Relaxed point defects in Rb2CoTe3O12 (Pmna)

Each is one defect in a periodic cell, named by the atoms that it adds and removes. Nearby atoms may have rearranged, and its site needn't be the most stable one. Unless it was free, the lattice is the bulk crystal's, which may come from another functional.

One O vacancy (Co8O95Rb16Te24), relaxed in r2SCAN+U:
143
Lattice="-7.1469 0.0091 9.9972 0 0 -19.9944 7.1646 -13.9276 -9.9972" pbc="T T T"
O 4.863 -10.762 -26.38
O 4.919 -13.601 -26.284
O 3.635 -12.227 -24.325
O 5.009 -10.099 -23.773
Te 1.847 -8.613 -22.456
O 3.648 -8.653 -21.734
Rb 3.671 -12.252 -21.415
O 1.395 -7.286 -21.219
O 1.495 -3.102 -21.155
O 1.501 -10.022 -21.109
Co 7.122 -13.898 -20.058
Te -0.003 -3.457 -19.969
Co -0.01 -0.051 -19.951
Te 0.025 -10.281 -19.888
O 0.695 -12.122 -19.768
O -0.323 -8.545 -19.327
O 0.043 -1.746 -19.23
O 5.605 -13.472 -18.982
O 1.283 -6.642 -18.77
Rb 3.665 -8.563 -18.71
O 1.356 -3.865 -18.647
O 3.454 -11.785 -18.479
O 1.269 -10.209 -18.333
O 1.684 -13.808 -17.824
Te 1.661 -12.005 -17.768
Te 5.227 -12.228 -17.64
Te 1.728 -5.345 -17.472
O -0.088 -12.043 -16.866
O -0.078 -5.309 -16.735
O 4.544 -13.611 -16.602
O 4.933 -10.81 -16.35
O -2.304 -6.687 -16.362
O 2.152 -6.717 -16.265
O -2.204 -3.826 -16.293
Rb -0.011 -1.707 -16.305
Rb -0.065 -8.606 -16.225
O 2.149 -11.336 -16.041
O 3.411 -8.831 -15.709
Co 3.566 -7.048 -15.051
Te 3.606 -10.562 -14.969
O -3.493 -5.27 -14.333
O 3.831 -12.276 -14.237
O -2.115 -7.345 -13.872
O 5.085 -10.123 -13.786
O 2.259 -7.345 -13.758
O -2.13 -3.151 -13.755
O -2.164 -0.379 -13.837
Rb -0.029 -12.233 -13.711
Rb 0.029 -5.284 -13.677
O 2.24 -10.212 -13.635
O 0.079 -8.78 -13.273
O 0.031 -1.825 -13.29
Te -1.726 -8.619 -12.554
Te 1.861 -8.672 -12.485
Te -1.751 -1.682 -12.55
Te -5.306 -1.666 -12.428
O 3.676 -8.807 -11.746
O -3.504 -1.713 -11.713
O -1.312 -0.277 -11.376
Rb 3.556 -12.274 -11.273
O -1.359 -10.081 -11.332
O 1.469 -7.31 -11.253
O -1.279 -7.243 -11.343
Rb -3.564 -5.274 -11.33
O -1.369 -3.154 -11.337
O 1.494 -10.082 -11.209
O 1.48 -3.046 -11.181
O -5.71 -0.312 -11.156
O 0.068 -12.158 -10.724
O 0.116 -5.204 -10.706
Te 0.019 -10.414 -10.005
Co 0.042 -6.931 -10.04
Te -0.006 -3.45 -9.997
O -0.008 -8.648 -9.345
O -0.159 -1.684 -9.341
O 1.305 -13.594 -8.781
O 5.686 -13.588 -8.845
O -1.395 -6.595 -8.846
O 1.368 -6.595 -8.769
O -1.46 -3.853 -8.773
O -1.402 -10.703 -8.738
Rb 3.542 -8.611 -8.679
Rb -3.561 -1.758 -8.692
O 1.341 -10.76 -8.63
O 1.309 -3.749 -8.609
O 3.475 -12.186 -8.272
O -3.636 -5.247 -8.276
Te 5.276 -12.262 -7.57
Te 1.687 -12.29 -7.474
Te -1.838 -5.318 -7.544
Te 1.729 -5.274 -7.471
O -0.143 -12.316 -6.793
O -0.07 -5.26 -6.735
Rb -0.009 -8.644 -6.341
O -2.265 -6.726 -6.345
O -2.22 -3.851 -6.332
Rb -0.132 -1.639 -6.295
O 2.135 -13.626 -6.238
O 2.027 -10.873 -6.169
O 2.142 -6.624 -6.234
O -5.062 -3.928 -6.198
O 3.427 -8.718 -5.695
O -3.723 -1.78 -5.716
Te 3.539 -10.469 -5.002
Co 3.561 -6.985 -5.032
Te -3.587 -3.514 -4.987
Co -3.547 -0.045 -4.984
O -3.512 -5.305 -4.355
O -1.921 -0.532 -4.035
O -2.141 -7.391 -3.866
O -5.008 -0.339 -3.85
Rb 0.001 -12.266 -3.739
O 2.244 -7.289 -3.739
Rb 0.001 -5.276 -3.713
O -2.174 -3.199 -3.691
O 2.238 -10.158 -3.585
O -4.938 -3.202 -3.625
O 0.087 -8.743 -3.279
O 0.109 -1.926 -3.219
Te -1.712 -8.667 -2.562
Te -1.709 -1.624 -2.57
Te -5.339 -1.641 -2.519
O -3.528 -1.573 -1.835
O -1.261 -0.194 -1.466
O -1.199 -10.239 -1.391
O -1.341 -7.256 -1.367
Rb -3.542 -5.245 -1.351
O -5.773 -0.303 -1.274
O -1.416 -3.026 -1.232
O 0.024 -5.19 -0.742
Co -0.057 -6.885 -0.044
O -1.53 -10.805 1.13
O -1.525 -6.488 1.076
O -1.43 -3.788 1.296
Rb -3.631 -1.689 1.274
O -3.653 -5.092 1.744
Te -1.852 -5.274 2.462
O -5.073 -3.848 3.819
O -3.645 -1.742 4.304
Te -3.587 -3.496 5.014
Co -3.595 -0.024 4.977
O -4.925 -0.34 6.274
O -4.871 -3.187 6.408
